Relaxed structures: P63/mmc Zr(10-11) on R-3m B6P(10-11)

4 cells of Zr(10-11) on 3 of B6P(10-11), with [11-2-3] along [1-210]; the film is strained by +3.9% and −2.1% in the plane and −0.8% along its normal. The learned potential PET-MAD placed the film on the substrate, for up to three pairs of terminations. DFT then relaxed up to 6 Å on each side of the interface, with the rest of the substrate held and the rest of the film rigid, and the same atoms of each slab alone.

The interface (B144P24Zr40), relaxed in r2SCAN+rVV10:
208
Lattice="-3.4073 4.905 0 -8.8878 -9.8099 0 0 0 43.2" pbc="T T F"
P -7.839 -5.45 6.904
P -6.013 -0.545 6.904
P -0.778 -0.545 6.904
B -10.567 -7.341 7.693
B -10.096 -3.379 7.75
B -4.862 -3.379 7.75
B -8.741 -2.436 7.693
B -3.507 -2.436 7.693
B -3.035 1.526 7.75
B -6.869 -6.606 8.102
B -8.587 -4.135 8.101
B -5.042 -1.701 8.102
B -6.76 0.77 8.101
B -1.526 0.77 8.101
B -3.215 3.204 8.102
B -7.772 -7.892 9.046
B -9.465 -7.773 8.975
B -10.587 -6.157 8.975
B -10.112 -4.529 9.048
B -4.878 -4.529 9.048
B -5.945 -2.987 9.046
B -7.638 -2.869 8.975
B -8.76 -1.252 8.975
B -3.526 -1.252 8.975
B -3.051 0.376 9.048
B -4.118 1.918 9.046
B -5.811 2.037 8.975
B -6.814 -6.658 9.881
B -8.619 -4.062 9.88
B -4.987 -1.753 9.881
B -6.792 0.843 9.88
B -1.558 0.843 9.88
B -3.161 3.152 9.881
B -10.48 -7.28 10.344
B -8.653 -2.376 10.344
B -3.419 -2.376 10.344
B -10.112 -3.388 10.529
B -4.878 -3.388 10.529
B -3.051 1.517 10.529
P -7.798 -5.417 10.934
P -5.971 -0.512 10.934
P -0.737 -0.512 10.934
P -9.483 -6.588 11.821
P -7.656 -1.683 11.821
P -2.422 -1.683 11.821
B -10.571 -3.707 12.193
B -5.337 -3.707 12.193
B -3.51 1.198 12.193
B -12.042 -4.729 12.4
B -6.808 -4.729 12.4
B -4.981 0.176 12.4
B -8.659 -7.953 12.868
B -10.475 -5.339 12.868
B -5.241 -5.339 12.868
B -6.832 -3.048 12.868
B -3.414 -0.434 12.868
B -5.005 1.857 12.868
B -7.163 -7.471 13.68
B -9.501 -4.106 13.68
B -4.267 -4.106 13.68
B -5.337 -2.566 13.68
B -2.44 0.799 13.68
B -3.51 2.339 13.68
B -6.712 -5.804 13.802
B -7.782 -4.264 13.802
B -4.885 -0.899 13.802
B -5.955 0.641 13.802
B -0.721 0.641 13.802
B -3.058 4.006 13.802
B -8.635 -7.936 14.613
B -10.45 -5.322 14.613
B -5.216 -5.322 14.613
B -6.808 -3.031 14.613
B -3.39 -0.417 14.613
B -4.981 1.874 14.613
B -10.475 -3.641 15.081
B -5.241 -3.641 15.081
B -3.414 1.264 15.081
B -11.946 -4.662 15.289
B -6.712 -4.662 15.289
B -4.885 0.242 15.289
P -9.626 -6.687 15.661
P -7.8 -1.782 15.661
P -2.565 -1.782 15.661
P -9.483 -2.952 16.559
P -4.249 -2.952 16.559
P -2.422 1.953 16.559
B -7.163 -4.976 16.93
B -5.337 -0.071 16.93
B -0.103 -0.071 16.93
B -8.635 -5.998 17.138
B -6.808 -1.093 17.138
B -1.574 -1.093 17.138
B -7.068 -6.608 17.606
B -8.659 -4.317 17.606
B -5.241 -1.703 17.606
B -6.832 0.588 17.606
B -1.598 0.588 17.606
B -3.414 3.202 17.606
B -8.99 -8.74 18.418
B -11.328 -5.375 18.418
B -6.094 -5.375 18.418
B -7.163 -3.835 18.418
B -4.267 -0.47 18.418
B -5.337 1.07 18.418
B -8.539 -7.073 18.54
B -9.608 -5.533 18.54
B -6.712 -2.168 18.54
B -7.782 -0.628 18.54
B -2.548 -0.628 18.54
B -4.885 2.737 18.54
B -7.043 -6.591 19.351
B -8.635 -4.3 19.351
B -5.216 -1.686 19.351
B -6.808 0.605 19.351
B -1.574 0.605 19.351
B -3.39 3.219 19.351
B -7.068 -4.91 19.819
B -5.241 -0.005 19.819
B -0.007 -0.005 19.819
B -8.539 -5.932 20.027
B -6.712 -1.027 20.027
B -1.478 -1.027 20.027
P -9.621 -3.047 20.383
P -4.382 -3.046 20.396
P -2.566 1.854 20.395
P -11.309 -4.218 21.293
P -6.064 -4.217 21.286
P -4.252 0.691 21.301
B -9.003 -6.254 21.673
B -7.157 -1.341 21.679
B -1.936 -1.339 21.686
B -8.621 -2.36 21.845
B -10.471 -7.269 21.875
B -3.401 -2.358 21.889
B -5.248 -5.572 22.346
B -7.047 -2.98 22.338
B -8.898 -7.896 22.357
B -10.496 -5.578 22.35
B -3.436 -0.657 22.371
B -5.222 1.93 22.381
B -8.988 -5.122 23.142
B -6.215 -6.811 23.223
B -7.945 -6.639 23.167
B -8.523 -3.48 23.197
B -6.116 -1.741 23.198
B -7.16 -0.223 23.196
B -1.934 -0.202 23.172
B -4.283 3.205 23.187
B -3.284 -3.457 23.275
B -4.392 -1.874 23.269
B -1.485 1.452 23.257
B -2.562 3.026 23.266
B -8.885 -7.886 24.117
B -10.472 -5.563 24.121
B -5.253 -5.576 24.101
B -7.051 -3.006 24.108
B -3.415 -0.634 24.147
B -5.196 1.967 24.158
B -8.925 -6.185 24.57
B -8.612 -2.385 24.573
B -3.31 -2.298 24.641
B -7.118 -1.332 24.614
B -1.881 -1.254 24.602
B -10.398 -7.21 24.682
P -11.47 -4.365 25.308
P -6.114 -4.282 25.274
P -4.292 0.682 25.382
Zr -7.132 -6.974 25.908
Zr -5.061 -1.713 26.053
Zr -6.869 0.711 26.101
Zr -3.5 3.064 26.068
Zr -1.744 0.657 26.207
Zr -9.486 -5.354 26.795
Zr -7.825 -2.35 26.782
Zr -6.257 -4.792 27.831
Zr -4.433 0.756 28.267
Zr -11.778 -4.991 28.635
Zr -2.237 -1.308 28.564
Zr -5.159 -2.348 28.97
Zr -7.775 -6.852 29.085
Zr -8.562 -3.425 29.149
Zr -1.776 1.933 29.136
Zr -7.331 -0.385 29.171
Zr -9.581 -5.467 31.181
Zr -6.508 -4.241 31.181
Zr -3.434 -3.015 31.181
Zr -3.767 3.116 31.181
Zr -8.604 -8.47 31.629
Zr -8.937 -2.338 31.629
Zr -5.864 -1.112 31.629
Zr -2.79 0.114 31.629
Zr -7.602 -6.077 33.599
Zr -4.528 -4.851 33.599
Zr -4.862 1.28 33.599
Zr -1.788 2.507 33.599
Zr -10.169 -4.268 34.125
Zr -7.095 -3.041 34.125
Zr -4.021 -1.815 34.125
Zr -0.948 -0.589 34.125
Zr -8.794 -7.787 35.936
Zr -9.127 -1.656 35.936
Zr -6.053 -0.43 35.936
Zr -2.98 0.797 35.936
Zr -11.31 -6.017 36.376
Zr -8.237 -4.791 36.376
Zr -5.163 -3.564 36.376
Zr -5.496 2.567 36.376

The strained slab of P63/mmc Zr(10-11) alone (Zr40), relaxed in r2SCAN+rVV10:
40
Lattice="-3.4073 4.905 0 -8.8878 -9.8099 0 0 0 23.04" pbc="T T F"
Zr -10.286 -2.94 6.531
Zr -7.212 -1.714 6.53
Zr -4.138 -0.488 6.53
Zr -1.064 0.738 6.531
Zr -9.402 -6.053 6.964
Zr -6.328 -4.826 6.963
Zr -6.662 1.304 6.963
Zr -3.589 2.53 6.964
Zr -11.378 -4.684 8.802
Zr -8.305 -3.458 8.802
Zr -5.231 -2.232 8.802
Zr -2.157 -1.006 8.802
Zr -7.459 -6.534 9.327
Zr -7.793 -0.403 9.327
Zr -4.719 0.823 9.327
Zr -1.645 2.049 9.327
Zr -9.527 -5.391 11.295
Zr -6.453 -4.165 11.295
Zr -3.379 -2.939 11.295
Zr -3.713 3.193 11.295
Zr -8.549 -8.393 11.742
Zr -8.883 -2.262 11.742
Zr -5.809 -1.036 11.742
Zr -2.735 0.19 11.742
Zr -10.621 -7.227 13.712
Zr -7.547 -6.001 13.712
Zr -4.474 -4.774 13.712
Zr -4.807 1.357 13.712
Zr -10.114 -4.191 14.239
Zr -7.041 -2.965 14.239
Zr -3.967 -1.739 14.239
Zr -0.893 -0.512 14.239
Zr -8.739 -7.711 16.049
Zr -9.073 -1.58 16.049
Zr -5.999 -0.353 16.049
Zr -2.925 0.873 16.049
Zr -11.256 -5.941 16.49
Zr -8.182 -4.714 16.49
Zr -5.109 -3.488 16.49
Zr -5.442 2.643 16.49
